Relaxed structures: amorphous Ge16Sn10Se74

A learned potential made each cell by melting and quenching, and DFT then relaxed it at 0 K.

A cell of the glass, with its volume free (16 Ge, 74 Se and 10 Sn atoms), relaxed in r2SCAN+rVV10:
100
Lattice="14.5857 0 0 0 14.5857 0 0 0 14.5857" pbc="T T T"
Se 11.523 5.463 0.017
Se 2.211 2.205 0.175
Se 8.776 9.74 0.441
Se 10.968 13.248 0.463
Se 8.027 1.283 0.66
Se 0.577 11.406 0.733
Se 6.398 14.194 0.941
Se 13.458 4.667 1.232
Se 8.382 5.277 1.219
Ge 14.113 9.435 1.522
Ge 9.895 0.317 1.805
Se 4.893 3.337 1.828
Ge 6.495 6.565 1.843
Sn 10.476 11.117 1.78
Se 11.284 2.249 2.06
Se 5.55 11.28 2.209
Se 3.821 9.712 2.403
Ge 7.533 9.95 2.468
Se 2.848 13.813 2.467
Se 1.032 7.943 2.617
Se 13.601 14.169 2.71
Ge 0.81 12.626 2.761
Se 4.657 5.466 2.852
Se 12.34 9.9 3.025
Se 1.037 3.257 3.312
Se 11.86 5.975 3.698
Se 7.083 7.971 3.652
Se 8.936 11.337 3.8
Se 9.562 14.437 4.117
Ge 10.672 1.968 4.332
Sn 14.207 6.716 4.437
Sn 14.355 1.287 4.457
Se 4.973 1.551 4.697
Se 0.646 11.322 4.73
Sn 3.021 10.369 4.769
Se 9.043 3.634 4.855
Sn 3.311 14.201 4.952
Se 1.164 4.75 5.124
Se 10.608 6.923 5.465
Se 12.411 2.088 5.925
Se 4.489 12.142 5.913
Se 3.265 8.088 5.987
Se 1.275 0.359 6.307
Se 7.217 9.698 6.428
Se 13.871 8.271 6.465
Ge 5.538 2.012 6.943
Se 9.369 3.883 7.129
Se 5.949 4.341 7.222
Se 11.123 5.534 7.243
Se 7.539 0.809 7.326
Se 7.02 7.524 7.312
Se 3.69 4.941 7.389
Ge 1.432 8.267 7.509
Se 10.716 9.184 7.957
Se 12.97 12.228 8.123
Ge 8.686 10.296 8.175
Se 3.866 1.174 8.429
Se 1.893 10.396 8.451
Se 9.107 12.581 8.593
Sn 5.186 8.891 8.81
Se 1.135 6.446 9.006
Se 14.04 1.264 9.282
Se 5.404 12.583 9.44
Ge 11.895 10.597 9.458
Se 7.583 1.276 9.628
Se 12.043 2.42 9.741
Ge 3.313 5.594 9.652
Ge 5.436 0.306 9.987
Ge 13.349 13.672 9.977
Se 8.093 5.958 10.126
Se 13.224 8.823 10.311
Se 7.63 9.702 10.289
Ge 7.537 12.113 10.318
Se 4.805 6.967 10.722
Sn 0.634 10.339 10.695
Se 2.91 3.561 10.838
Se 10.285 6.37 10.807
Se 11.234 13.868 11.066
Se 0.464 12.806 11.366
Se 3.871 10.805 11.488
Se 11.249 11.576 11.562
Se 14.111 5.246 11.771
Se 7.435 4.591 11.942
Sn 12.706 3.168 12.127
Se 4.725 0.621 12.216
Se 2.212 9.336 12.401
Se 8.113 13.091 12.378
Se 9.716 7.587 12.764
Se 1.211 0.919 13.077
Sn 3.18 4.111 13.318
Ge 5.943 13.435 13.287
Se 13.525 1.181 13.51
Se 10.605 3.596 13.54
Ge 7.928 6.222 13.645
Se 4.779 11.388 13.656
Se 13.448 8.467 14.046
Sn 0.048 6.165 14.12
Se 5.562 3.771 14.219
Se 2.569 6.395 14.266
Se 6.097 7.64 14.331

A cell of the glass, with its volume free (16 Ge, 74 Se and 10 Sn atoms), relaxed in r2SCAN+rVV10:
100
Lattice="14.6234 0 0 0 14.6234 0 0 0 14.6234" pbc="T T T"
Se 10.233 6.879 0.023
Se 0.413 12.029 0.153
Ge 0.423 14.404 0.438
Se 13.691 4.827 0.459
Se 6.585 1.386 0.572
Se 10.474 2.918 0.93
Se 5.702 9.303 0.93
Ge 8.096 3.21 0.95
Ge 11.385 5.134 1.066
Se 13.011 0.652 1.275
Se 4.717 5.334 1.281
Se 13.077 8.616 1.522
Sn 6.967 6.858 1.681
Se 9.558 9.879 1.803
Se 2.007 0.633 1.998
Se 0.651 9.298 2.093
Sn 7.312 13.055 2.172
Se 9.411 14.534 2.375
Se 4.734 12.784 2.591
Se 12.679 12.098 2.91
Ge 11.696 9.965 2.962
Se 7.387 4.024 3.099
Se 1.779 7.541 3.146
Se 11.226 6.069 3.247
Ge 6.054 9.557 3.173
Sn 14.513 1.335 3.254
Se 8.241 10.899 3.497
Se 13.867 3.763 3.695
Sn 9.623 4.4 4.33
Se 6.349 7.557 4.267
Se 4.631 11.153 4.262
Ge 9.212 0.665 4.614
Se 10.896 2.289 4.947
Se 2.854 4.463 4.854
Se 11.14 9.192 5.118
Sn 12.292 13.139 5.211
Se 7.027 1.16 5.383
Se 14.17 0.19 5.493
Se 2.995 0.995 5.494
Ge 0.628 4.459 5.47
Ge 1.335 8.011 5.456
Se 6.249 13.541 5.531
Se 0.496 10.159 5.917
Se 14.134 6.543 5.991
Se 9.919 13.55 6.004
Se 8.877 5.707 6.427
Se 3.45 7.894 6.527
Ge 12.867 9.917 6.579
Se 5.633 3.935 6.996
Se 3.034 13.798 7.003
Sn 3.211 2.993 7.138
Se 8.264 11.006 7.124
Se 12.695 12.063 7.5
Se 0.545 3.432 7.599
Se 6.61 12.689 7.681
Se 10.765 5.293 7.797
Se 11.989 8.473 8.276
Se 11.839 1.246 8.509
Se 1.745 0.071 8.736
Se 9.54 1.673 8.793
Se 6.445 2.876 8.929
Sn 13.916 5.748 8.881
Ge 2.901 7.753 8.853
Se 8.294 9.635 8.982
Se 3.813 5.625 9.448
Se 3.281 1.696 9.475
Ge 9.7 3.946 9.494
Se 0.723 7.907 9.576
Se 2.907 11.325 9.634
Se 9.623 13.049 9.779
Se 7.489 4.721 9.963
Se 12.279 9.991 10.037
Se 4.118 9.388 10.135
Ge 9.988 10.74 10.28
Se 12.818 0.605 10.58
Se 0.956 11.301 10.945
Se 8.84 7.424 10.983
Se 0.226 4.029 11.317
Se 6.331 14.531 11.262
Se 11.133 3.935 11.418
Ge 11.09 13.804 11.461
Sn 2.576 5.042 11.603
Se 13.057 7.482 11.943
Sn 10.79 6.33 12.225
Se 5.463 7.125 12.464
Se 4.41 0.062 12.595
Se 4.232 3.379 12.588
Se 9.924 10.676 12.67
Se 11.947 11.887 12.686
Se 0.919 0.311 12.79
Ge 1.632 12.628 12.808
Se 7.496 8.149 12.852
Se 10.157 0.775 12.951
Ge 14.297 5.746 12.964
Se 1.807 6.662 13.44
Se 3.942 12.495 13.354
Sn 7.783 14.587 13.378
Se 7.793 4.449 13.591
Ge 5.489 5.028 13.759
Se 7.404 12.283 14.378

A cell of the glass, with its volume free (16 Ge, 74 Se and 10 Sn atoms), relaxed in r2SCAN+rVV10:
100
Lattice="14.4849 0 0 0 14.4849 0 0 0 14.4849" pbc="T T T"
Ge 13.948 11.956 0.203
Se 4.553 12.538 0.312
Ge 10.414 13.015 0.343
Se 5.835 1.901 0.47
Se 0.973 2.065 0.555
Se 9.542 0.634 0.937
Ge 7.236 0.031 0.958
Se 12.52 13.531 1.261
Se 9.066 4.035 1.387
Se 9.178 11.245 1.384
Se 10.075 7.971 1.452
Se 1.362 11.675 1.602
Ge 12.225 8.93 1.82
Se 6.798 6.927 2.002
Se 13.765 7.15 2.026
Se 0.607 3.097 2.592
Se 1.092 13.885 2.712
Sn 10.285 5.816 2.84
Se 3.062 5.963 2.78
Se 4.674 10.424 2.95
Se 12.973 2.104 3.11
Se 6.63 13.775 3.161
Se 3.327 13.915 3.362
Sn 6.741 9.02 3.5
Ge 10.108 11.254 3.543
Ge 5.285 6.017 3.597
Se 12.703 5.924 3.766
Se 12.279 10.301 3.757
Se 9.215 2.268 4.056
Se 5.642 3.843 4.41
Ge 8.402 0.06 4.533
Se 10.491 13.371 4.538
Se 1.607 8.724 4.73
Se 2.085 6.443 4.874
Se 8.593 10.007 4.929
Se 8.883 6.044 5.038
Ge 3.831 9.569 5.023
Ge 7.902 3.899 5.253
Se 0.494 11.844 5.374
Ge 13.144 2.428 5.455
Se 5.438 7.709 5.459
Sn 2.767 12.974 5.71
Se 11.497 4.005 6.061
Se 0.631 3.523 6.181
Se 12.903 0.407 6.695
Se 2.636 0.827 6.745
Se 4.263 11.133 6.781
Se 7.709 14.223 6.773
Se 6.288 1.58 7.107
Se 12.385 7.4 7.543
Se 7.765 3.358 7.559
Ge 14.373 11.266 7.605
Sn 13.41 4.782 7.739
Se 12.133 11.106 7.835
Se 8.694 7.947 7.997
Sn 0.489 0.626 8.155
Se 1.267 9.469 8.39
Se 3.912 3.915 8.561
Se 1.125 5.958 8.772
Se 4.719 7.948 8.928
Ge 14.241 7.813 9.067
Ge 10.58 7.187 9.19
Se 0.885 12.783 9.199
Se 10.494 0.076 9.338
Se 10.229 4.859 9.55
Se 8.428 11.264 9.558
Se 4.018 0.288 9.877
Se 12.359 3.969 9.951
Sn 7.021 7.907 9.96
Se 0.627 2.143 10.221
Ge 3.002 2.425 10.172
Se 7.199 13.156 10.172
Sn 4.469 5.736 10.307
Se 12.417 0.36 10.656
Sn 12.833 12.201 10.694
Se 6.861 2.003 11.009
Se 6.921 5.629 11.1
Se 11.167 8.539 11.066
Se 3.533 10.927 11.061
Se 13.288 7.51 11.233
Ge 9.151 14.103 11.223
Se 8.035 9.791 11.388
Sn 1.008 10.315 11.787
Se 2.828 6.698 12.111
Se 3.919 14.073 12.131
Se 3.661 3.329 12.291
Se 8.719 1.652 12.391
Se 10.196 12.318 12.545
Ge 5.2 1.511 12.686
Se 0.329 12.905 12.742
Se 12.375 3.187 13.273
Se 0.18 3.59 13.405
Se 5.809 8.513 13.429
Sn 3.995 10.359 13.446
Se 9.403 5.118 13.785
Se 11.689 5.415 13.887
Se 4.346 6.711 13.877
Se 6.779 12.765 13.908
Se 12.682 9.973 14.188
Se 1.82 9.378 14.29

A cell of the glass, with its volume free (16 Ge, 74 Se and 10 Sn atoms), relaxed in r2SCAN+rVV10:
100
Lattice="14.6608 0 0 0 14.6608 0 0 0 14.6608" pbc="T T T"
Se 11.647 9.447 0.171
Se 7.311 9.973 0.438
Sn 1.035 1.921 0.513
Se 12.3 2.813 0.525
Se 13.43 0.765 0.645
Se 5.444 4.142 0.746
Se 10.435 13.163 0.763
Se 2.573 14.605 0.98
Se 6.453 13.497 1.207
Se 5.808 1.916 1.301
Se 3.624 10.904 1.413
Se 1.428 7.878 1.728
Ge 11.296 11.181 1.747
Se 9.661 4.755 1.757
Se 8.812 6.955 1.793
Ge 5.91 11.29 1.875
Se 1.256 3.99 2.016
Ge 10.744 8.278 2.06
Se 5.43 7.667 2.405
Se 9.664 1.636 2.478
Ge 3.37 8.86 2.615
Se 13.315 11.665 2.884
Se 12.435 7.141 3.24
Se 9.903 10.091 3.325
Sn 7.315 1.923 3.461
Ge 11.134 5.212 3.571
Se 4.355 3.996 3.899
Se 12.807 3.657 4.044
Se 6.488 11.162 4.15
Ge 5.746 8.925 4.417
Sn 11.231 1.709 4.505
Se 6.697 4.179 4.516
Se 9.664 13.057 4.6
Se 13.318 0.311 4.778
Sn 12.177 12.737 4.924
Se 3.575 5.842 4.999
Se 3.431 9.17 4.994
Se 6.591 0.062 5.101
Se 9.649 5.285 5.412
Se 7.32 7.801 5.737
Se 1.418 12.652 5.656
Se 2.742 1.697 5.8
Ge 8.663 14.498 6.239
Se 0.426 9.098 6.368
Se 9.761 1.9 6.596
Se 13.586 5.779 6.781
Ge 11.218 5.952 7.053
Ge 0.134 11.333 7.133
Se 2.735 5.294 7.228
Se 11.085 8.333 7.185
Se 12.447 11.663 7.23
Sn 2.045 14.498 7.431
Se 14.108 2.507 7.533
Ge 3.604 3.114 7.533
Se 6.022 2.903 7.596
Ge 13.382 8.043 7.615
Se 7.026 9.087 7.745
Se 14.349 0.326 8.428
Se 8.219 13.548 8.374
Se 4.269 13.674 8.513
Se 10.594 4.694 8.959
Se 8.275 7.691 9.108
Se 1.355 11.694 9.152
Se 9.99 0.134 9.468
Sn 12.85 3.574 9.482
Se 2.612 2.507 9.596
Se 6.862 5.889 9.661
Se 13.856 8.797 9.846
Se 6.481 2.51 9.876
Sn 4.533 0.888 10.186
Se 12.458 12.568 10.318
Se 2.638 7.686 10.528
Se 14.456 5.22 10.582
Ge 0.009 12.274 11.031
Se 12.443 1.568 11.054
Se 11.935 8.368 11.082
Se 5.743 9.287 11.128
Ge 5.865 6.935 11.545
Se 3.452 9.501 11.732
Ge 9.693 14.077 11.723
Se 3.666 5.95 11.768
Se 7.964 12.472 11.935
Se 0.883 14.331 11.903
Sn 12.723 6.16 12.182
Se 10.404 5.068 12.459
Se 0.407 10.444 12.551
Se 11.688 13.004 12.553
Se 4.808 0.24 12.667
Se 4.155 12.662 12.802
Sn 11.102 2.673 12.93
Se 1.325 3.293 13.037
Se 8.984 1.214 13.123
Se 7.1 6.717 13.561
Se 7.127 4.384 13.677
Ge 2.028 13.307 13.726
Se 2.609 6.965 14.436
Sn 8.207 12.263 14.471
Ge 1.088 5.109 14.566
Se 13.626 6.249 14.564
Se 0.535 11.649 14.554

A cell of the glass, with its volume free (16 Ge, 74 Se and 10 Sn atoms), relaxed in r2SCAN+rVV10:
100
Lattice="14.6117 0 0 0 14.6117 0 0 0 14.6117" pbc="T T T"
Se 14.096 2.317 0.075
Ge 14.049 4.678 0.216
Se 11.868 5.634 0.23
Se 12.533 9.808 0.171
Se 6.757 10.996 0.241
Se 5.343 7.35 0.257
Ge 1.999 6.198 0.716
Se 4.24 5.364 0.751
Se 8.856 7.401 0.845
Se 8.864 11.723 0.923
Sn 10.191 9.548 1.232
Se 1.914 8.474 1.422
Se 12.514 13.527 1.42
Se 7.422 3.994 1.709
Ge 0.121 12.808 1.68
Se 3.417 13.145 1.748
Se 1.602 0.001 2.082
Se 0.668 4.915 2.245
Se 5.762 10.609 2.364
Ge 5.321 8.262 2.461
Se 7.352 0.178 2.768
Se 4.047 2.365 2.873
Ge 6.438 2.345 3.079
Ge 8.819 7.269 3.217
Se 0.684 11.123 3.297
Se 11.281 1.792 3.366
Se 3.101 7.952 3.377
Ge 11.996 14.155 3.638
Se 11.949 5.479 3.677
Se 10.174 9.126 3.796
Se 13.122 10.42 3.796
Se 3.721 4.33 4.112
Se 6.616 7.13 4.119
Se 9.708 5.327 4.299
Se 10.223 12.742 4.285
Se 3.886 10.853 4.796
Sn 8.631 0.042 4.995
Se 12.991 6.999 5.141
Se 4.627 13.073 5.126
Se 13.812 14.121 5.175
Se 6.823 2.869 5.379
Se 10.314 1.923 5.5
Se 7.723 10.801 5.736
Ge 4.552 3.16 6.035
Se 13.14 10.348 6.162
Se 2.939 1.435 6.371
Se 13.893 2.796 6.394
Ge 6.255 12.41 6.707
Sn 13.872 5.308 6.834
Ge 13.084 12.65 6.86
Se 1.856 5.399 6.994
Se 4.052 7.913 7.141
Ge 3.664 10.334 7.114
Se 7.478 14.33 7.293
Ge 1.438 2.991 7.406
Sn 9.489 11.029 7.586
Se 10.721 8.798 7.723
Se 10.938 13.18 7.812
Se 1.434 10.413 7.903
Se 6.406 7.762 7.964
Se 4.952 4.18 8.151
Se 5.095 11.488 8.581
Se 0.006 13.203 8.644
Se 9.115 7.616 9.029
Sn 2.267 7.384 9.235
Se 13.303 5.477 9.322
Se 13.298 0.383 9.421
Se 4.746 0.402 9.45
Se 14.307 7.558 9.637
Ge 3.974 2.607 9.725
Se 1.576 2.735 9.729
Se 8.536 11.437 9.936
Se 10.405 2.467 9.996
Se 2.24 9.888 10.066
Sn 5.931 6.781 10.31
Se 9.433 0.411 10.523
Se 7.641 4.859 10.563
Sn 11.587 13.424 10.662
Ge 8.637 9.234 10.793
Se 12.969 11.152 10.833
Se 3.571 6.107 11.012
Se 4.538 3.092 11.935
Se 6.612 8.674 11.88
Sn 4.865 0.429 12.043
Se 5.671 12.402 11.955
Sn 11.403 2.899 12.345
Se 13.696 1.733 12.421
Se 11.775 5.452 12.495
Se 10.232 8.873 12.486
Ge 11.617 10.808 12.746
Se 2.486 0.167 12.935
Se 7.856 5.069 12.889
Se 3.998 11.099 12.97
Se 10.595 12.903 13.009
Se 0.786 5.894 13.297
Se 6.808 0.443 13.756
Sn 7.834 2.75 14.074
Ge 2.728 12.767 14.07
Se 0.545 11.852 14.16
Se 10.257 1.953 14.383

A cell of the glass, with its volume free (16 Ge, 74 Se and 10 Sn atoms), relaxed in r2SCAN+rVV10:
100
Lattice="14.5511 0 0 0 14.5511 0 0 0 14.5511" pbc="T T T"
Se 8.322 11.794 0.079
Se 1.482 0.786 0.193
Se 7.611 7.425 0.295
Se 11.988 9.875 0.261
Ge 12.922 6.164 0.501
Se 5.634 8.689 0.482
Se 1.742 9.784 0.837
Se 8.89 0.535 0.866
Se 8.364 2.818 0.922
Se 12.937 3.886 0.913
Se 11.13 0.795 1.465
Se 11.724 11.909 1.474
Sn 2.729 13.459 1.472
Sn 7.06 10.353 1.83
Se 5.472 4.561 1.859
Se 0.954 11.683 2.009
Ge 7.2 6.162 2.317
Se 13.25 7.19 2.566
Se 5.93 0.325 2.724
Se 9.053 9.111 2.953
Ge 8.967 3.181 3.188
Se 9.379 5.517 3.153
Se 2.231 6.603 3.268
Sn 12.577 4.711 3.446
Se 3.706 0.168 3.499
Se 8.927 12.983 3.475
Se 10.867 1.729 3.616
Se 0.677 3.184 3.593
Ge 4.43 5.726 3.645
Se 5.391 11.157 3.591
Se 12.139 11.305 3.689
Se 6.071 7.371 4.045
Ge 6.649 13.082 4.103
Se 0.272 14.15 4.138
Ge 9.843 10.93 4.238
Se 7.349 2.68 4.843
Ge 1.738 4.939 4.87
Se 1.915 11.056 5.325
Ge 0.476 1.609 5.378
Se 3.915 4.324 5.53
Se 11.965 7.547 5.774
Ge 0.643 12.877 6.124
Se 6.28 13.59 6.372
Se 13.031 1.921 6.632
Se 0.133 5.123 6.582
Se 8.371 7.528 6.571
Se 9.698 10.601 6.58
Se 2.468 1.46 6.688
Ge 7.978 3.9 6.802
Se 10.337 4.235 6.979
Se 5.693 9.814 7.019
Se 9.969 0.178 7.1
Se 13.458 8.777 7.064
Se 13.113 12.233 7.078
Se 2.878 7.681 7.282
Ge 10.39 6.595 7.368
Sn 3.174 10.228 7.386
Sn 8.442 12.674 7.375
Se 6.932 5.919 7.461
Ge 12.269 14.404 7.626
Ge 0.612 7.174 7.682
Se 1.461 14.263 7.885
Se 6.977 2.223 8.135
Se 4.313 5.102 9.202
Ge 6.288 10.119 9.296
Se 2.89 11.59 9.514
Se 11.028 7.248 9.561
Se 7.701 12.013 9.739
Se 12.739 0.457 9.889
Se 4.39 0.659 9.905
Se 0.255 6.799 9.99
Sn 5.469 2.995 10.123
Sn 9.939 2.017 10.326
Se 11.165 11.24 10.259
Se 11.503 5.135 10.471
Se 6.991 8.174 10.602
Se 13.281 10.272 10.587
Se 4.333 10.116 10.679
Sn 2.384 5.622 10.805
Ge 11.47 13.409 11.179
Se 9.309 14.182 11.477
Se 7.342 2.674 11.947
Se 1.596 3.464 11.901
Se 8.581 9.21 11.934
Ge 3.799 0.749 12.19
Se 3.364 7.145 12.639
Se 1.618 14.454 12.579
Se 3.78 3.117 12.741
Se 7.573 4.915 12.738
Sn 10.193 4.905 12.66
Se 7.241 11.059 12.746
Se 11.045 2.568 12.755
Sn 13.538 10.889 13.054
Se 1.532 10.496 13.177
Se 12.779 13.373 13.169
Se 14.303 7.082 13.329
Se 5.46 14.433 13.685
Se 10.814 6.894 14.117
Se 1.873 6.587 14.342
Se 4.402 12.449 14.357
